Relaxed structures from a DFT study of interstitial H at the perfect screw dislocation in Ge (Fd-3m)

They can include metastable forms and reference structures, such as a clean host or a free molecule. Learned potentials proposed many of the starting structures, and made any amorphous part.

The defect in the dipole's cell (Ge576H, charge -1, net moment 0.2 μB), relaxed in r2SCAN:
577
Lattice="21.2816 -19.7002 2.0054 20.7081 19.7002 -2.014 0 0 16.0607" pbc="T T T"
Ge 30.172 10.255 -1.009
Ge 27.835 9.491 -0.773
Ge 13.869 6.899 -0.659
Ge 13.876 9.355 -0.723
Ge 25.517 6.201 -0.559
Ge 16.192 10.203 -0.583
Ge 23.174 10.289 -0.569
Ge 16.192 12.663 -0.552
Ge 25.487 13.597 -0.613
Ge 18.553 6.139 -0.489
Ge 20.866 6.985 -0.479
Ge 20.857 9.445 -0.523
Ge 23.168 12.75 -0.517
Ge 18.505 13.507 -0.472
Ge 18.584 3.681 -0.341
Ge 18.483 15.965 -0.335
Ge 20.787 16.823 -0.313
Ge 20.726 19.278 -0.058
Ge 14.189 -0.475 0.048
Ge 16.446 0.38 -0.035
Ge 40.829 0.406 -0.004
Ge 5.839 0.476 0.091
Ge 30.068 0.546 0.296
Ge 25.746 -3.666 0.413
Ge 14.116 -2.939 0.369
Ge 5.713 2.923 0.375
Ge 36.076 3.623 0.391
Ge 33.764 2.754 0.521
Ge 28.063 -2.823 0.566
Ge 8.046 3.67 0.626
Ge 11.827 -6.295 0.742
Ge 11.838 -3.876 0.66
Ge 8.047 6.148 0.733
Ge 30.468 -6.981 0.878
Ge 31.35 6.972 0.872
Ge 31.358 9.432 0.947
Ge 10.363 9.414 1.013
Ge 9.473 -6.985 1.079
Ge 10.362 6.948 1.092
Ge 32.795 -6.208 1.231
Ge 28.996 6.279 1.208
Ge 12.702 10.178 1.242
Ge 32.805 -3.745 1.333
Ge 28.987 3.856 1.282
Ge 26.67 10.308 1.279
Ge 26.673 12.772 1.343
Ge 7.066 -2.77 1.436
Ge 12.754 2.798 1.406
Ge 15.052 6.105 1.401
Ge 17.364 9.401 1.443
Ge 24.348 9.478 1.422
Ge 15.02 13.476 1.445
Ge 22.036 6.173 1.538
Ge 17.372 6.942 1.493
Ge 24.35 7.019 1.457
Ge 19.681 10.244 1.486
Ge 19.671 12.702 1.53
Ge 21.985 13.548 1.518
Ge 4.752 -3.636 1.562
Ge 35.124 -2.949 1.583
Ge 26.707 2.921 1.59
Ge 15.072 3.644 1.555
Ge 10.755 -0.568 1.672
Ge 19.755 2.859 1.704
Ge 22.059 3.713 1.679
Ge 21.952 16.005 1.665
Ge 35.049 -0.498 1.868
Ge 26.637 0.458 1.926
Ge 17.529 -0.454 2.039
Ge 24.376 -0.396 2.001
Ge 2.297 0.44 1.987
Ge 12.972 0.37 1.965
Ge 19.824 0.405 1.988
Ge 37.348 0.372 1.98
Ge 6.971 -0.339 2.123
Ge 20.046 -16.84 2.268
Ge 22.349 -15.983 2.292
Ge 22.235 -3.699 2.304
Ge 17.592 -2.911 2.276
Ge 37.268 2.822 2.343
Ge 22.323 -13.525 2.43
Ge 19.955 -7.001 2.438
Ge 22.269 -6.156 2.45
Ge 15.287 -3.756 2.379
Ge 24.539 -2.844 2.35
Ge 4.545 3.743 2.389
Ge 17.658 -12.765 2.473
Ge 24.637 -12.684 2.511
Ge 17.649 -10.304 2.525
Ge 24.635 -10.224 2.544
Ge 19.966 -9.46 2.481
Ge 15.3 -6.213 2.52
Ge 15.338 -13.609 2.563
Ge 26.957 -6.924 2.621
Ge 10.626 -2.895 2.606
Ge 32.551 3.649 2.648
Ge 12.985 -9.498 2.73
Ge 26.951 -9.381 2.685
Ge 12.988 -7.047 2.737
Ge 29.315 -3.657 2.693
Ge 29.295 -6.129 2.817
Ge 9.2 3.006 2.761
Ge 32.545 6.115 2.8
Ge 30.103 0.6 2.92
Ge 9.103 0.596 3.047
Ge 30.175 10.271 3.01
Ge 33.992 -7.074 3.241
Ge 8.3 -6.124 3.156
Ge 30.202 3.013 3.201
Ge 11.55 6.112 3.171
Ge 8.317 -3.652 3.282
Ge 31.642 -2.931 3.328
Ge 11.551 3.642 3.317
Ge 27.832 7.047 3.264
Ge 13.867 9.394 3.306
Ge 27.839 9.499 3.26
Ge 13.874 6.929 3.368
Ge 16.192 10.212 3.435
Ge 23.172 10.281 3.447
Ge 25.485 13.582 3.396
Ge 18.546 6.131 3.527
Ge 25.52 6.206 3.458
Ge 20.861 6.978 3.536
Ge 20.855 9.437 3.492
Ge 16.184 12.67 3.467
Ge 23.167 12.741 3.497
Ge 18.498 13.516 3.547
Ge 36.29 -3.767 3.588
Ge 3.548 -2.837 3.633
Ge 16.264 2.818 3.623
Ge 25.533 3.748 3.587
Ge 38.596 -2.915 3.696
Ge 23.23 2.896 3.706
Ge 18.575 3.671 3.674
Ge 18.473 15.975 3.688
Ge 20.778 16.827 3.709
Ge 38.557 -0.456 3.938
Ge 27.977 -0.339 3.876
Ge 3.382 -0.392 3.986
Ge 20.996 -0.421 4.019
Ge 16.306 0.371 3.994
Ge 23.274 0.442 3.987
Ge 34.014 0.376 3.967
Ge 40.851 0.402 3.991
Ge 20.699 19.28 3.992
Ge 13.988 -0.491 4.101
Ge 5.638 0.463 4.074
Ge 31.812 -0.602 4.179
Ge 23.523 -16.806 4.273
Ge 18.87 -16.027 4.311
Ge 18.763 -3.731 4.301
Ge 21.068 -2.876 4.279
Ge 21.152 -12.719 4.449
Ge 18.79 -6.189 4.438
Ge 25.748 -3.639 4.421
Ge 14.115 -2.939 4.384
Ge 5.712 2.925 4.393
Ge 36.078 3.646 4.413
Ge 18.837 -13.567 4.457
Ge 25.808 -13.501 4.522
Ge 21.143 -10.258 4.491
Ge 16.481 -9.488 4.548
Ge 23.462 -9.415 4.535
Ge 16.476 -7.029 4.515
Ge 23.455 -6.953 4.483
Ge 28.066 -2.776 4.543
Ge 33.765 2.797 4.549
Ge 14.167 -12.786 4.619
Ge 25.775 -6.107 4.581
Ge 11.782 -3.686 4.637
Ge 28.13 -12.687 4.695
Ge 14.166 -10.331 4.687
Ge 28.13 -10.23 4.709
Ge 11.782 -6.165 4.743
Ge 7.991 3.86 4.682
Ge 8.003 6.28 4.764
Ge 30.468 -6.988 4.894
Ge 31.357 6.963 4.874
Ge 30.459 -9.448 4.966
Ge 10.365 9.431 5.029
Ge 31.357 9.425 4.955
Ge 9.467 -6.965 5.103
Ge 10.357 6.969 5.101
Ge 32.825 -6.305 5.225
Ge 29.027 6.196 5.215
Ge 32.835 -3.887 5.302
Ge 29.018 3.737 5.287
Ge 12.693 10.215 5.286
Ge 26.661 10.314 5.299
Ge 7.075 -2.811 5.418
Ge 15.051 6.088 5.414
Ge 24.345 9.473 5.439
Ge 26.66 12.77 5.366
Ge 12.764 2.758 5.452
Ge 17.37 6.936 5.511
Ge 24.348 7.014 5.473
Ge 17.365 9.399 5.458
Ge 19.683 10.243 5.5
Ge 19.676 12.704 5.542
Ge 15.015 13.486 5.469
Ge 21.992 13.552 5.531
Ge 4.758 -3.658 5.568
Ge 35.113 -2.944 5.591
Ge 26.708 2.929 5.598
Ge 15.08 3.622 5.575
Ge 22.035 6.172 5.553
Ge 9.071 0.551 5.69
Ge 19.754 2.858 5.716
Ge 22.06 3.713 5.692
Ge 21.963 16.012 5.676
Ge 35.193 -0.481 5.905
Ge 26.808 0.477 5.886
Ge 17.539 -0.456 6.004
Ge 6.856 -0.386 5.988
Ge 24.496 -0.385 5.996
Ge 19.823 0.403 5.976
Ge 37.45 0.374 6
Ge 12.853 0.325 6.13
Ge 2.291 0.437 6.058
Ge 20.05 -16.844 6.281
Ge 22.354 -15.993 6.304
Ge 22.251 -3.687 6.321
Ge 17.589 -2.911 6.282
Ge 22.328 -13.533 6.444
Ge 15.285 -3.76 6.398
Ge 24.562 -2.832 6.372
Ge 37.278 2.819 6.352
Ge 4.541 3.743 6.402
Ge 17.661 -12.753 6.49
Ge 24.643 -12.689 6.527
Ge 17.654 -10.294 6.541
Ge 19.97 -9.451 6.499
Ge 19.962 -6.992 6.456
Ge 15.302 -6.217 6.527
Ge 22.278 -6.146 6.467
Ge 15.344 -13.593 6.588
Ge 24.634 -10.231 6.558
Ge 26.952 -6.95 6.629
Ge 9.201 2.875 6.628
Ge 12.98 -9.493 6.712
Ge 26.959 -9.416 6.693
Ge 12.981 -7.034 6.7
Ge 29.273 -3.663 6.672
Ge 32.524 3.655 6.674
Ge 29.275 -6.133 6.824
Ge 10.628 -3.023 6.77
Ge 31.75 -0.63 6.753
Ge 32.53 6.122 6.818
Ge 30.174 10.253 7.023
Ge 10.725 -0.614 7.062
Ge 8.28 -6.125 7.182
Ge 31.618 -3.013 7.211
Ge 11.53 6.108 7.177
Ge 33.973 -7.025 7.306
Ge 8.278 -3.657 7.329
Ge 30.193 2.951 7.275
Ge 11.512 3.634 7.299
Ge 27.838 7.025 7.253
Ge 13.873 9.362 7.307
Ge 27.841 9.478 7.259
Ge 13.867 6.904 7.372
Ge 16.189 10.208 7.448
Ge 25.49 13.592 7.422
Ge 18.556 6.137 7.543
Ge 25.524 6.196 7.469
Ge 20.859 9.443 7.509
Ge 23.177 10.287 7.463
Ge 16.187 12.669 7.479
Ge 23.17 12.748 7.515
Ge 36.275 -3.757 7.6
Ge 3.568 -2.839 7.639
Ge 16.283 2.824 7.647
Ge 25.538 3.739 7.609
Ge 20.869 6.983 7.553
Ge 18.502 13.509 7.558
Ge 38.58 -2.909 7.721
Ge 23.232 2.892 7.717
Ge 18.587 3.68 7.691
Ge 18.477 15.968 7.695
Ge 20.782 16.824 7.717
Ge 33.826 0.319 7.833
Ge 30.053 0.599 7.905
Ge 38.525 -0.456 8.005
Ge 3.524 -0.39 8.009
Ge 20.989 -0.42 8.017
Ge 27.847 -0.388 8.001
Ge 16.448 0.378 7.999
Ge 23.293 0.436 7.967
Ge 40.809 0.404 8.033
Ge 20.718 19.279 7.973
Ge 14.19 -0.476 8.08
Ge 5.841 0.477 8.123
Ge 23.516 -16.804 8.3
Ge 18.873 -16.022 8.323
Ge 18.76 -3.724 8.312
Ge 21.067 -2.874 8.29
Ge 25.758 -3.657 8.441
Ge 14.117 -2.939 8.4
Ge 5.714 2.924 8.407
Ge 36.059 3.618 8.416
Ge 18.841 -13.564 8.47
Ge 25.811 -13.499 8.547
Ge 21.154 -12.719 8.459
Ge 21.145 -10.26 8.504
Ge 23.462 -9.417 8.549
Ge 16.468 -7.028 8.532
Ge 23.455 -6.957 8.499
Ge 18.783 -6.184 8.452
Ge 33.739 2.749 8.535
Ge 14.153 -12.769 8.635
Ge 16.476 -9.487 8.564
Ge 25.776 -6.121 8.594
Ge 28.08 -2.811 8.585
Ge 14.149 -10.302 8.699
Ge 11.838 -3.876 8.691
Ge 8.046 3.672 8.657
Ge 28.124 -12.663 8.763
Ge 28.127 -10.209 8.756
Ge 11.827 -6.296 8.773
Ge 8.047 6.151 8.763
Ge 30.46 -6.963 8.907
Ge 31.353 6.963 8.901
Ge 30.463 -9.432 8.984
Ge 10.361 9.421 9.04
Ge 31.358 9.425 8.977
Ge 9.473 -6.987 9.11
Ge 10.362 6.954 9.12
Ge 29.007 6.243 9.239
Ge 32.77 -6.146 9.26
Ge 29.001 3.809 9.31
Ge 12.697 10.198 9.265
Ge 26.677 10.292 9.314
Ge 32.762 -3.657 9.37
Ge 12.754 2.797 9.435
Ge 15.053 6.104 9.427
Ge 26.677 12.76 9.376
Ge 7.067 -2.771 9.466
Ge 17.372 6.942 9.522
Ge 24.358 7.012 9.488
Ge 17.364 9.402 9.471
Ge 24.351 9.472 9.453
Ge 19.681 10.244 9.515
Ge 15.012 13.487 9.473
Ge 21.985 13.547 9.547
Ge 4.754 -3.639 9.595
Ge 35.103 -2.935 9.613
H 30.367 0.376 9.644
Ge 26.71 2.919 9.621
Ge 15.072 3.643 9.583
Ge 22.042 6.168 9.569
Ge 19.672 12.702 9.558
Ge 10.755 -0.57 9.704
Ge 19.762 2.857 9.734
Ge 22.068 3.708 9.709
Ge 21.953 16.005 9.692
Ge 34.95 -0.489 9.89
Ge 24.414 -0.394 10.03
Ge 2.292 0.44 10.017
Ge 12.972 0.369 9.995
Ge 19.841 0.403 10.015
Ge 37.279 0.373 10.011
Ge 26.686 0.461 9.96
Ge 17.541 -0.455 10.067
Ge 6.973 -0.34 10.153
Ge 20.04 -16.84 10.3
Ge 22.345 -15.984 10.323
Ge 22.241 -3.696 10.334
Ge 17.596 -2.912 10.305
Ge 15.289 -3.757 10.409
Ge 24.549 -2.843 10.381
Ge 37.248 2.823 10.374
Ge 4.544 3.743 10.419
Ge 22.321 -13.525 10.461
Ge 17.653 -12.767 10.502
Ge 24.636 -12.682 10.542
Ge 19.965 -9.46 10.511
Ge 19.956 -7 10.468
Ge 22.271 -6.155 10.48
Ge 15.331 -13.611 10.591
Ge 17.647 -10.305 10.555
Ge 24.635 -10.222 10.574
Ge 15.301 -6.214 10.55
Ge 10.626 -2.897 10.637
Ge 26.952 -9.376 10.716
Ge 26.957 -6.916 10.654
Ge 29.311 -3.633 10.739
Ge 32.545 3.63 10.69
Ge 12.984 -9.501 10.76
Ge 12.988 -7.049 10.767
Ge 9.201 3.007 10.79
Ge 32.541 6.101 10.832
Ge 29.295 -6.112 10.852
Ge 30.176 10.263 11.042
Ge 9.104 0.597 11.078
Ge 8.301 -6.128 11.188
Ge 11.55 6.113 11.198
Ge 33.979 -7.046 11.261
Ge 8.318 -3.655 11.313
Ge 30.195 3.013 11.275
Ge 11.551 3.643 11.345
Ge 27.848 7.011 11.306
Ge 13.868 9.395 11.324
Ge 27.847 9.474 11.295
Ge 31.617 -2.866 11.425
Ge 30.047 0.597 11.373
Ge 13.874 6.93 11.39
Ge 25.485 13.58 11.423
Ge 25.524 6.199 11.492
Ge 20.855 9.436 11.52
Ge 16.191 10.214 11.461
Ge 23.172 10.279 11.476
Ge 16.184 12.673 11.491
Ge 23.167 12.739 11.526
Ge 36.279 -3.754 11.618
Ge 25.541 3.741 11.626
Ge 18.547 6.13 11.555
Ge 20.863 6.976 11.564
Ge 18.498 13.517 11.572
Ge 38.587 -2.911 11.724
Ge 3.548 -2.837 11.662
Ge 16.265 2.817 11.65
Ge 23.236 2.892 11.74
Ge 18.576 3.67 11.701
Ge 18.475 15.977 11.711
Ge 20.779 16.827 11.735
Ge 38.529 -0.452 11.958
Ge 3.383 -0.392 12.012
Ge 21.009 -0.422 12.049
Ge 27.899 -0.364 12
Ge 16.309 0.37 12.019
Ge 23.294 0.437 12.018
Ge 40.833 0.403 12.014
Ge 20.7 19.281 12.01
Ge 13.99 -0.492 12.129
Ge 33.956 0.371 12.05
Ge 5.639 0.463 12.102
Ge 23.522 -16.806 12.303
Ge 18.857 -16.03 12.341
Ge 18.764 -3.732 12.33
Ge 21.07 -2.877 12.309
Ge 14.115 -2.94 12.414
Ge 5.712 2.924 12.422
Ge 18.83 -13.57 12.488
Ge 21.147 -12.722 12.479
Ge 21.139 -10.262 12.521
Ge 16.475 -7.031 12.546
Ge 23.449 -6.959 12.516
Ge 18.789 -6.19 12.468
Ge 25.736 -3.651 12.462
Ge 31.777 -0.59 12.519
Ge 36.067 3.642 12.451
Ge 25.808 -13.5 12.552
Ge 16.478 -9.492 12.579
Ge 23.458 -9.42 12.566
Ge 25.768 -6.116 12.616
Ge 28.05 -2.799 12.602
Ge 33.751 2.796 12.604
Ge 14.162 -12.793 12.65
Ge 28.129 -12.686 12.725
Ge 14.163 -10.336 12.718
Ge 28.13 -10.228 12.74
Ge 11.782 -3.689 12.668
Ge 7.991 3.859 12.712
Ge 11.782 -6.169 12.774
Ge 8.003 6.278 12.793
Ge 30.468 -6.985 12.926
Ge 31.354 6.948 12.911
Ge 30.459 -9.446 12.996
Ge 31.356 9.415 12.989
Ge 9.467 -6.971 13.135
Ge 10.358 6.966 13.129
Ge 10.367 9.426 13.057
Ge 32.825 -6.302 13.262
Ge 32.837 -3.882 13.35
Ge 29.032 6.167 13.281
Ge 12.699 10.199 13.31
Ge 26.66 10.313 13.324
Ge 7.075 -2.812 13.447
Ge 29.03 3.694 13.389
Ge 15.051 6.089 13.44
Ge 26.66 12.77 13.393
Ge 12.764 2.758 13.48
Ge 17.37 6.936 13.537
Ge 24.348 7.013 13.503
Ge 17.364 9.399 13.484
Ge 24.344 9.473 13.468
Ge 19.682 10.243 13.527
Ge 15.021 13.48 13.497
Ge 4.758 -3.659 13.595
Ge 35.115 -2.94 13.633
Ge 26.703 2.92 13.646
Ge 15.08 3.622 13.601
Ge 22.034 6.171 13.582
Ge 19.675 12.704 13.568
Ge 21.991 13.552 13.558
Ge 9.071 0.551 13.719
Ge 19.753 2.858 13.745
Ge 22.058 3.713 13.722
Ge 21.963 16.013 13.703
Ge 17.537 -0.457 14.03
Ge 35.196 -0.476 13.952
Ge 6.855 -0.387 14.017
Ge 19.821 0.402 14
Ge 37.452 0.375 14.037
Ge 26.763 0.473 13.987
Ge 24.466 -0.392 14.062
Ge 2.291 0.438 14.081
Ge 12.854 0.325 14.158
Ge 20.044 -16.844 14.308
Ge 22.35 -15.994 14.332
Ge 17.587 -2.912 14.311
Ge 15.284 -3.762 14.428
Ge 22.241 -3.692 14.355
Ge 24.549 -2.84 14.41
Ge 37.281 2.82 14.384
Ge 4.541 3.741 14.431
Ge 22.326 -13.534 14.474
Ge 17.657 -12.757 14.521
Ge 19.967 -9.455 14.529
Ge 19.958 -6.996 14.488
Ge 22.272 -6.151 14.499
Ge 15.339 -13.598 14.622
Ge 24.641 -12.691 14.557
Ge 17.65 -10.297 14.572
Ge 24.632 -10.234 14.589
Ge 15.301 -6.219 14.558
Ge 12.978 -9.499 14.744
Ge 26.958 -9.421 14.724
Ge 12.979 -7.039 14.731
Ge 26.95 -6.956 14.662
Ge 29.276 -3.676 14.728
Ge 9.201 2.875 14.658
Ge 32.509 3.631 14.734
Ge 10.627 -3.023 14.799
Ge 29.276 -6.144 14.862
Ge 32.524 6.106 14.858
Ge 31.774 -0.658 15.093
Ge 10.726 -0.614 15.09
Ge 8.28 -6.125 15.211
Ge 11.53 6.106 15.207
Ge 33.986 -7.049 15.327
Ge 31.634 -3.068 15.295
Ge 11.512 3.633 15.329
Ge 27.827 7.043 15.284
Ge 8.277 -3.657 15.359
Ge 30.198 2.87 15.4
Ge 36.29 -3.763 15.63
Ge 25.529 3.744 15.647
Ge 38.593 -2.913 15.749
Ge 3.568 -2.837 15.666
Ge 16.28 2.826 15.676
Ge 23.223 2.894 15.751
Ge 33.896 0.319 15.931
Ge 38.554 -0.459 16.025
Ge 3.522 -0.389 16.034
Ge 23.254 0.438 16.009
Ge 20.962 -0.422 16.052
Ge 27.849 -0.394 16.075
Ge 23.515 -16.804 16.327
Ge 18.753 -3.727 16.344
Ge 21.058 -2.876 16.323
Ge 18.875 -16.021 16.354
Ge 18.841 -13.564 16.5
Ge 21.154 -12.72 16.49
Ge 21.143 -10.262 16.534
Ge 23.45 -6.962 16.53
Ge 18.779 -6.187 16.483
Ge 25.81 -13.501 16.576
Ge 16.473 -9.491 16.596
Ge 23.46 -9.421 16.58
Ge 16.465 -7.032 16.563
Ge 25.77 -6.128 16.626
Ge 14.148 -12.778 16.67
Ge 14.146 -10.309 16.732
Ge 28.124 -12.667 16.793
Ge 28.127 -10.215 16.786
Ge 30.465 -9.445 17.015
